Relaxed surfaces of Sc2HfN3 (P-3m1)

Miller indices refer to the conventional cell with roughly a = 3.2 Å, c = 7.8 Å. A slab's termination, or an adsorbate's site, needn't be the most stable one. Unless it was free, the lattice is the bulk crystal's, which may come from another functional.

A (10-12) slab (5 Hf, 15 N and 10 Sc atoms), relaxed in r2SCAN:
30
Lattice="3.185 0 0 0 9.5599 0 0 0 24.0463" pbc="T T F"
N 0 3.189 7.543
N 0 6.423 7.548
N 0 9.504 7.52
Sc 1.593 1.621 7.605
Sc 1.593 4.74 7.591
Hf 1.593 7.988 7.631
N 1.593 1.591 9.744
N 1.593 7.956 9.712
Sc 0 0.045 9.827
Sc 0 3.172 9.79
N 1.593 4.798 9.751
Hf 0 6.351 9.813
N 0 0.005 12.023
Sc 1.593 1.584 12.016
N 0 3.201 12.031
Hf 1.593 4.785 12.023
N 0 6.368 12.015
Sc 1.593 7.986 12.03
Hf 0 3.218 14.233
Sc 0 9.525 14.219
N 1.593 1.614 14.335
N 1.593 4.772 14.296
Sc 0 6.398 14.256
N 1.593 7.979 14.303
Hf 1.593 1.582 16.415
Sc 1.593 7.949 16.441
N 0 0.066 16.527
N 0 3.147 16.498
Sc 1.593 4.83 16.456
N 0 6.381 16.503
